Relaxed structures from a DFT study of these cases:
- MoCl5 adsorbed on a full inhibitor layer of butanethiol (bound by BuSH + OH* → C4H9S* + H2O; 5.6 per nm²) on Cu2O(100) with 5.6 bridging OH per nm² (a model of copper's native oxide)
- the reaction [C4H9S]* + MoCl5 → Cl* + [C4H9S]MoCl4 at a full inhibitor layer of butanethiol (bound by BuSH + OH* → C4H9S* + H2O; 5.6 per nm²) on Cu2O(100) with 5.6 bridging OH per nm² (a model of copper's native oxide)
- MoCl5 adsorbed on a full inhibitor layer of butanethiol (bound by BuSH + OH* → C4H9S* + H2O; 5.6 per nm²), less one molecule per cell, on Cu2O(100) with 5.6 bridging OH per nm² (a model of copper's native oxide)
- the reaction O-H* + MoCl5 → O-MoCl4* + HCl at a full inhibitor layer of butanethiol (bound by BuSH + OH* → C4H9S* + H2O; 5.6 per nm²), less one molecule per cell, on Cu2O(100) with 5.6 bridging OH per nm² (a model of copper's native oxide)
- the reaction [C4H9S]* + MoCl5 → Cl* + [C4H9S]MoCl4 at a full inhibitor layer of butanethiol (bound by BuSH + OH* → C4H9S* + H2O; 5.6 per nm²), less one molecule per cell, on Cu2O(100) with 5.6 bridging OH per nm² (a model of copper's native oxide)

They can include metastable forms and reference structures, such as a clean host or a free molecule. Learned potentials proposed many of the starting structures, and made any amorphous part.

A slab (C28Cl5Cu64H72MoO33S7, net moment 1 μB), relaxed in r2SCAN+rVV10 with the first 56 atoms held:
210
Lattice="11.9648 0 0 0 11.9648 0 0 0 32.5" pbc="T T F"
H 2.984 0.804 6.008
H 8.967 0.816 6.012
H 5.975 3.802 6.002
H 11.955 3.81 6.005
H 2.991 6.791 6.003
H 8.97 6.787 6
H 5.982 9.79 6.003
H 11.963 9.783 6.015
O 5.976 2.989 6.521
O 11.957 2.994 6.521
O 2.989 5.976 6.522
O 8.971 5.975 6.521
O 5.98 8.975 6.521
O 11.962 8.967 6.53
O 2.984 11.954 6.526
O 8.966 11.963 6.525
Cu 1.565 0.014 7.71
Cu 4.402 0.014 7.711
Cu 7.549 0.019 7.711
Cu 10.384 0.017 7.71
Cu 1.411 3.013 7.706
Cu 4.558 3.011 7.706
Cu 7.394 3.013 7.707
Cu 10.54 3.014 7.707
Cu 1.57 6.001 7.707
Cu 4.406 5.999 7.708
Cu 7.552 5.999 7.706
Cu 10.388 6.001 7.708
Cu 1.416 8.988 7.714
Cu 4.563 8.997 7.707
Cu 7.397 8.995 7.708
Cu 10.542 8.988 7.713
O 5.975 0.001 8.656
O 2.984 2.989 8.651
O 8.967 2.991 8.653
O 5.98 5.982 8.652
O 11.962 5.983 8.652
O 2.992 8.972 8.655
O 8.968 8.971 8.656
O 11.957 11.963 8.655
Cu 2.983 1.487 9.713
Cu 5.978 1.505 9.71
Cu 8.969 1.488 9.714
Cu 11.959 1.503 9.708
Cu 2.985 4.491 9.708
Cu 5.98 4.481 9.716
Cu 8.97 4.493 9.71
Cu 11.96 4.482 9.714
Cu 2.989 7.469 9.715
Cu 5.978 7.486 9.708
Cu 8.969 7.469 9.718
Cu 11.961 7.485 9.71
Cu 2.986 10.476 9.71
Cu 5.977 10.463 9.717
Cu 8.969 10.476 9.71
Cu 11.958 10.46 9.715
O 8.968 0.001 10.79
O 6.056 2.988 10.812
O 11.816 2.99 10.803
O 3.024 5.976 10.787
O 8.971 5.977 10.8
O 6.065 8.97 10.777
O 11.86 8.97 10.766
O 3.063 11.963 10.783
Cu 1.434 8.973 11.736
Cu 4.521 8.96 11.741
Cu 1.551 0.035 11.825
Cu 10.472 0.07 11.836
Cu 1.404 2.989 11.787
Cu 4.513 2.98 11.821
Cu 1.515 5.967 11.843
Cu 7.516 0.01 11.899
Cu 7.499 5.939 11.893
Cu 4.525 5.985 11.856
Cu 10.466 5.951 11.868
Cu 7.527 8.964 11.875
Cu 10.441 8.974 11.907
Cu 4.563 11.913 11.853
Cu 7.459 3.026 12.024
Cu 10.382 3.042 11.98
O 2.978 8.954 12.687
O 0.032 0.106 12.839
O 2.945 2.978 12.782
O 0.015 5.941 12.895
O 6.003 5.887 12.946
O 6.035 0.006 12.963
O 8.974 8.98 12.982
O 8.929 3.102 13.13
Cu 3.031 1.383 13.77
Cu 2.983 4.566 13.799
Cu 2.868 7.451 13.771
Cu 0.197 10.458 13.81
Cu 2.938 10.468 13.769
Cu 5.663 1.538 13.928
Cu 5.666 4.306 13.867
Cu 0.289 4.395 13.92
Cu 9.316 7.391 13.917
Cu 9.352 10.589 13.854
Cu 0.227 1.576 13.984
Cu 6.42 7.383 13.969
Cu 0.087 7.493 14.004
Cu 6.359 10.464 13.996
Cu 9.362 1.553 14.111
Cu 9.333 4.622 14.179
O 5.445 2.931 15.087
S 3.589 11.864 15.207
S 3.404 6.07 15.261
S 6.92 8.928 15.338
S 0.855 9.044 15.28
S 10.116 11.924 15.339
S 0.909 2.996 15.432
S 10.19 6.149 15.434
Cl 8.348 2.782 16.298
H 1.423 11.749 16.259
H 2.73 3.122 16.386
H 1.412 6.746 16.433
H 10.675 9.197 16.36
Cl 6.363 5.387 16.476
H 4.864 9.425 16.514
H 10.767 2.901 16.586
C 2.432 11.944 16.63
H 8.06 11.941 16.61
H 1.807 5.06 16.738
C 2.225 6.062 16.671
H 8.227 6.741 16.693
H 5.38 7.743 16.731
C 5.717 8.78 16.731
C 11.696 9.351 16.713
Mo 6.114 3.026 16.812
H 8.985 10.465 16.848
C 9.055 11.554 16.813
C 11.759 3.239 16.883
H 11.807 10.413 16.938
H 2.47 1.007 16.981
H 11.714 4.319 17.031
C 9.276 6.668 16.958
H 9.642 7.673 17.165
Cl 5.877 0.756 17.37
Cl 3.6 3.234 17.44
H 2.635 9.972 17.476
H 11.806 7.46 17.731
C 2.828 11.012 17.761
H 9.198 4.731 17.882
C 0.037 8.516 17.941
H 3.902 11.103 17.944
H 0.161 1.451 18.017
H 3.946 5.989 17.961
C 2.946 6.433 17.959
H 3.096 7.518 17.995
C 6.39 9.138 18.043
C 9.611 0.137 18.114
H 9.646 1.228 18.07
C 0.287 2.531 18.129
C 9.477 5.754 18.148
H 7.385 8.677 18.081
H 6.542 10.22 18.093
H 1.101 8.592 18.186
H 1.357 2.704 18.263
H 10.641 11.756 18.256
H 10.537 5.734 18.429
H 0.996 11.328 18.849
H 10.106 8.935 18.868
C 2.075 11.384 19.035
Cl 6.217 3.514 19.127
H 2.045 4.874 19.121
H 7.579 6.158 19.056
C 11.168 8.97 19.137
H 7.751 0.11 19.186
C 2.192 5.957 19.197
H 1.192 6.398 19.22
H 5.526 7.567 19.223
C 5.582 8.661 19.244
H 4.553 9.021 19.152
H 2.286 0.468 19.269
H 10.473 2.824 19.327
C 8.635 6.205 19.341
H 11.384 10.022 19.345
H 8.65 10.576 19.289
C 8.758 11.665 19.305
C 11.547 3.023 19.39
H 11.648 4.112 19.448
H 8.854 7.253 19.572
H 2.291 9.457 20.01
H 11.187 7.096 20.234
C 2.44 10.517 20.23
H 8.626 4.302 20.37
C 11.404 8.153 20.398
H 3.912 5.788 20.498
C 2.933 6.273 20.488
H 3.489 10.653 20.503
C 9.332 0.134 20.645
H 0.121 1.307 20.604
C 0.175 2.396 20.644
C 8.867 5.346 20.577
H 3.098 7.348 20.599
C 6.171 9.131 20.565
H 6.205 10.223 20.613
H 9.409 1.221 20.709
H 0.476 8.23 20.732
H 7.194 8.764 20.69
H 1.227 2.672 20.753
H 10.332 11.684 20.803
H 9.907 5.394 20.909
H 1.832 10.765 21.103
H 10.764 8.497 21.213
H 8.236 5.672 21.406
H 2.377 5.929 21.362
H 5.585 8.774 21.415
H 11.611 2.723 21.541
H 8.7 11.762 21.468

A slab (C28Cl4Cu64H71MoO33S7, net moment 1 μB), relaxed in r2SCAN+rVV10 with the first 56 atoms held:
208
Lattice="11.9648 0 0 0 11.9648 0 0 0 32.5" pbc="T T F"
H 2.984 0.804 6.008
H 8.967 0.816 6.012
H 5.975 3.802 6.002
H 11.955 3.81 6.005
H 2.991 6.791 6.003
H 8.97 6.787 6
H 5.982 9.79 6.003
H 11.963 9.783 6.015
O 5.976 2.989 6.521
O 11.957 2.994 6.521
O 2.989 5.976 6.522
O 8.971 5.975 6.521
O 5.98 8.975 6.521
O 11.962 8.967 6.53
O 2.984 11.954 6.526
O 8.966 11.963 6.525
Cu 1.565 0.014 7.71
Cu 4.402 0.014 7.711
Cu 7.549 0.019 7.711
Cu 10.384 0.017 7.71
Cu 1.411 3.013 7.706
Cu 4.558 3.011 7.706
Cu 7.394 3.013 7.707
Cu 10.54 3.014 7.707
Cu 1.57 6.001 7.707
Cu 4.406 5.999 7.708
Cu 7.552 5.999 7.706
Cu 10.388 6.001 7.708
Cu 1.416 8.988 7.714
Cu 4.563 8.997 7.707
Cu 7.397 8.995 7.708
Cu 10.542 8.988 7.713
O 5.975 0.001 8.656
O 2.984 2.989 8.651
O 8.967 2.991 8.653
O 5.98 5.982 8.652
O 11.962 5.983 8.652
O 2.992 8.972 8.655
O 8.968 8.971 8.656
O 11.957 11.963 8.655
Cu 2.983 1.487 9.713
Cu 5.978 1.505 9.71
Cu 8.969 1.488 9.714
Cu 11.959 1.503 9.708
Cu 2.985 4.491 9.708
Cu 5.98 4.481 9.716
Cu 8.97 4.493 9.71
Cu 11.96 4.482 9.714
Cu 2.989 7.469 9.715
Cu 5.978 7.486 9.708
Cu 8.969 7.469 9.718
Cu 11.961 7.485 9.71
Cu 2.986 10.476 9.71
Cu 5.977 10.463 9.717
Cu 8.969 10.476 9.71
Cu 11.958 10.46 9.715
O 8.968 0.002 10.788
O 6.042 2.989 10.807
O 11.817 2.99 10.795
O 3.032 5.976 10.786
O 8.962 5.978 10.791
O 6.016 8.97 10.779
O 11.957 8.971 10.781
O 3.053 11.961 10.787
Cu 1.552 0.003 11.845
Cu 10.474 0.015 11.831
Cu 1.402 2.976 11.782
Cu 4.496 2.968 11.808
Cu 1.501 8.945 11.82
Cu 4.534 8.936 11.842
Cu 7.498 8.983 11.848
Cu 7.497 5.941 11.882
Cu 1.536 5.992 11.855
Cu 4.529 5.97 11.858
Cu 10.456 5.998 11.855
Cu 10.484 8.983 11.867
Cu 4.553 11.929 11.858
Cu 7.505 11.961 11.884
Cu 7.443 3.016 12.02
Cu 10.379 3.023 11.966
O 2.939 2.956 12.775
O 3.016 8.9 12.838
O 0.025 11.956 12.845
O 6.014 5.886 12.944
O 0.011 6.04 12.862
O 8.979 9.013 12.903
O 6.034 0.002 12.956
O 8.924 3.09 13.105
Cu 3.011 1.365 13.787
Cu 5.75 1.612 13.817
Cu 0.202 4.46 13.838
Cu 2.937 4.527 13.829
Cu 0.254 10.36 13.817
Cu 0.139 1.502 13.937
Cu 5.652 4.323 13.859
Cu 3.104 7.375 13.903
Cu 6.285 7.464 13.885
Cu 9.295 7.467 13.903
Cu 0.152 7.577 13.946
Cu 3.175 10.427 13.894
Cu 9.359 10.557 13.867
Cu 6.133 10.41 13.982
Cu 9.303 4.63 14.131
Cu 9.25 1.574 14.185
O 5.374 2.939 15.044
S 0.78 3.01 15.29
S 6.794 8.92 15.337
S 0.925 9.006 15.337
S 3.654 11.941 15.296
S 3.564 5.904 15.352
S 10.033 6.18 15.432
S 10.014 11.915 15.363
Cl 8.144 2.883 16.197
H 1.434 11.613 16.184
H 10.699 9.038 16.344
H 1.442 6.465 16.363
H 10.629 2.915 16.475
H 4.679 9.109 16.51
H 7.93 6.414 16.616
H 7.956 11.843 16.64
C 2.376 11.961 16.613
C 11.626 3.267 16.739
C 2.297 5.873 16.692
C 5.635 8.637 16.747
C 11.7 9.27 16.716
Mo 5.806 2.934 16.805
H 2 4.83 16.779
H 5.477 7.558 16.801
C 8.967 11.49 16.832
H 2.271 1.045 16.88
H 11.58 4.351 16.865
C 8.967 6.597 16.892
H 11.734 10.339 16.937
H 8.942 10.398 16.857
H 9.091 7.674 17.026
H 2.724 10.075 17.59
Cl 3.636 3.001 17.652
H 11.887 7.394 17.732
C 2.807 11.145 17.817
H 0.092 1.513 17.903
Cl 6.218 4.866 17.934
C 0.08 8.455 17.946
Cl 6.092 1.022 18.015
C 0.192 2.599 17.99
H 9.109 4.779 18.012
C 2.901 6.363 17.996
H 2.979 7.457 17.987
C 6.237 9.171 18.033
H 6.295 10.262 17.988
H 3.861 11.346 18.033
C 9.529 0.087 18.126
H 9.424 1.176 18.124
H 1.261 2.804 18.085
C 9.349 5.837 18.147
H 3.921 5.981 18.078
H 7.267 8.808 18.131
H 1.141 8.575 18.185
H 10.603 11.838 18.18
H 10.432 5.895 18.303
H 0.91 11.377 18.812
H 10.142 8.806 18.856
C 1.974 11.508 19.042
C 11.197 8.889 19.135
H 4.4 9.064 19.146
H 2.11 0.609 19.247
H 10.392 2.859 19.218
H 2.068 4.792 19.18
C 2.123 5.885 19.216
H 1.093 6.248 19.175
H 7.583 6.555 19.165
C 11.461 3.098 19.252
H 11.524 4.19 19.278
H 5.407 7.642 19.296
C 5.438 8.736 19.257
H 11.37 9.953 19.322
H 8.88 10.372 19.308
C 8.636 6.375 19.391
C 8.846 11.463 19.36
H 7.79 11.731 19.352
H 9.05 7.348 19.662
H 2.231 9.626 20.091
H 8.263 4.468 20.342
H 11.26 7.043 20.283
C 2.34 10.698 20.276
C 11.458 8.108 20.414
H 0.098 1.439 20.517
C 0.13 2.53 20.515
C 2.78 6.314 20.52
H 6.03 10.378 20.546
H 1.179 2.829 20.586
C 8.742 5.422 20.573
H 3.783 5.887 20.602
H 2.882 7.401 20.575
C 6.015 9.285 20.554
H 3.377 10.879 20.566
H 9.429 1.059 20.747
H 0.531 8.213 20.735
H 7.044 8.943 20.699
H 10.527 11.644 20.723
C 9.475 11.936 20.661
H 9.786 5.215 20.823
H 1.704 10.955 21.127
H 10.82 8.465 21.226
H 11.582 2.88 21.413
H 2.202 5.988 21.387
H 5.43 8.963 21.418
H 8.261 5.834 21.462
H 8.961 11.51 21.526

A slab (C24ClCu64H63O33S6), relaxed in r2SCAN+rVV10 with the first 56 atoms held:
191
Lattice="11.9648 0 0 0 11.9648 0 0 0 32.5" pbc="T T F"
H 2.984 0.804 6.008
H 8.967 0.816 6.012
H 5.975 3.802 6.002
H 11.955 3.81 6.005
H 2.991 6.791 6.003
H 8.97 6.787 6
H 5.982 9.79 6.003
H 11.963 9.783 6.015
O 5.976 2.989 6.521
O 11.957 2.994 6.521
O 2.989 5.976 6.522
O 8.971 5.975 6.521
O 5.98 8.975 6.521
O 11.962 8.967 6.53
O 2.984 11.954 6.526
O 8.966 11.963 6.525
Cu 1.565 0.014 7.71
Cu 4.402 0.014 7.711
Cu 7.549 0.019 7.711
Cu 10.384 0.017 7.71
Cu 1.411 3.013 7.706
Cu 4.558 3.011 7.706
Cu 7.394 3.013 7.707
Cu 10.54 3.014 7.707
Cu 1.57 6.001 7.707
Cu 4.406 5.999 7.708
Cu 7.552 5.999 7.706
Cu 10.388 6.001 7.708
Cu 1.416 8.988 7.714
Cu 4.563 8.997 7.707
Cu 7.397 8.995 7.708
Cu 10.542 8.988 7.713
O 5.975 0.001 8.656
O 2.984 2.989 8.651
O 8.967 2.991 8.653
O 5.98 5.982 8.652
O 11.962 5.983 8.652
O 2.992 8.972 8.655
O 8.968 8.971 8.656
O 11.957 11.963 8.655
Cu 2.983 1.487 9.713
Cu 5.978 1.505 9.71
Cu 8.969 1.488 9.714
Cu 11.959 1.503 9.708
Cu 2.985 4.491 9.708
Cu 5.98 4.481 9.716
Cu 8.97 4.493 9.71
Cu 11.96 4.482 9.714
Cu 2.989 7.469 9.715
Cu 5.978 7.486 9.708
Cu 8.969 7.469 9.718
Cu 11.961 7.485 9.71
Cu 2.986 10.476 9.71
Cu 5.977 10.463 9.717
Cu 8.969 10.476 9.71
Cu 11.958 10.46 9.715
O 5.95 2.99 10.783
O 11.949 2.99 10.784
O 3 5.978 10.794
O 8.988 5.978 10.793
O 0.033 8.97 10.801
O 5.984 8.97 10.794
O 2.97 11.962 10.79
O 8.973 11.963 10.786
Cu 7.441 2.995 11.85
Cu 1.47 2.98 11.853
Cu 4.455 2.976 11.852
Cu 10.461 2.992 11.856
Cu 1.531 6.002 11.897
Cu 4.498 5.973 11.861
Cu 7.512 5.968 11.883
Cu 10.484 6.008 11.858
Cu 1.529 8.979 11.877
Cu 4.522 8.973 11.909
Cu 7.487 8.951 11.855
Cu 10.504 8.961 11.874
Cu 1.516 11.942 11.913
Cu 10.462 11.935 11.854
Cu 4.452 11.955 11.873
Cu 7.489 11.963 11.86
O 2.957 2.947 12.908
O 8.946 2.997 12.883
O 0.01 6.04 12.919
O 6.002 5.966 12.915
O 8.99 8.945 12.904
O 11.946 11.922 12.916
O 5.976 11.953 12.891
O 3.017 9.014 12.955
Cu 3.023 1.313 13.819
Cu 9.128 1.423 13.85
Cu 5.973 1.555 13.842
Cu 5.947 4.374 13.838
Cu 3.043 10.666 13.843
Cu 0.15 1.528 13.903
Cu 0.119 4.451 13.89
Cu 3.11 4.533 13.885
Cu 9.211 4.552 13.863
Cu 3.132 7.406 13.905
Cu 9.116 7.388 13.921
Cu 6.072 7.563 13.889
Cu 0.203 10.388 13.943
Cu 6.183 10.381 13.863
Cu 9.068 10.518 13.907
Cu 0.229 7.564 13.967
O 5.98 2.956 15.041
S 9.497 0.017 15.395
S 0.613 3.001 15.365
S 9.481 5.944 15.447
S 3.619 5.951 15.391
S 6.525 8.98 15.42
Cl 3.32 0.035 15.535
H 5.145 2.958 15.529
S 0.676 8.995 15.482
H 7.082 5.919 15.774
H 4.181 8.888 16.071
H 10.307 8.905 16.13
H 7.162 11.87 16.067
H 10.316 2.738 16.193
H 1.359 5.713 16.232
C 7.938 5.814 16.447
H 7.86 3.676 16.518
C 8.093 0.147 16.587
C 5.109 9.13 16.596
C 11.273 2.98 16.661
C 2.319 5.955 16.695
C 11.24 9.044 16.682
H 8.048 1.195 16.894
H 5.064 10.181 16.885
H 11.207 4 17.048
H 7.933 6.681 17.112
H 2.264 6.979 17.069
H 11.236 10.054 17.098
C 7.842 4.516 17.222
H 11.658 0.978 17.319
H 5.715 4.693 17.329
H 11.454 7.003 17.289
H 2.695 3.959 17.389
H 8.311 10.154 17.427
H 5.252 7.186 17.49
C 11.631 1.986 17.75
C 2.672 4.976 17.799
C 11.39 7.989 17.76
C 5.316 8.235 17.802
C 8.327 11.193 17.773
H 8.702 4.401 17.892
H 6.232 2.338 17.96
C 6.541 4.477 18.017
H 0.677 2.196 18.118
H 9.28 8.004 18.142
H 3.682 5.19 18.166
H 6.329 8.382 18.197
H 9.329 11.375 18.179
H 0.361 8.143 18.311
H 9.636 1.817 18.542
H 3.287 8.403 18.506
H 6.291 11.219 18.477
H 0.682 4.808 18.607
C 6.3 3.14 18.7
C 10.208 8.011 18.725
H 6.541 5.285 18.759
C 10.646 2.026 18.914
C 4.301 8.519 18.906
C 7.296 11.392 18.879
C 1.691 5.044 18.965
H 10.184 5.888 19.134
H 7.314 0.472 19.206
H 4.387 9.569 19.21
H 10.613 3.042 19.327
H 5.372 3.141 19.277
H 1.645 6.074 19.338
H 10.205 8.954 19.283
H 7.119 2.894 19.383
H 11.064 0.019 19.623
H 2.15 3.073 19.746
C 10.215 6.831 19.687
H 4.385 6.563 19.84
H 7.535 9.43 19.781
C 11.01 1.039 20.014
C 2.073 4.104 20.1
C 4.494 7.615 20.116
C 7.542 10.482 20.076
H 11.12 6.823 20.3
H 0.023 1.276 20.441
H 9.355 6.854 20.359
H 3.043 4.378 20.524
H 5.494 7.741 20.54
H 8.516 10.688 20.527
H 10.279 1.048 20.824
H 6.78 10.619 20.846
H 1.338 4.128 20.907
H 3.768 7.831 20.901
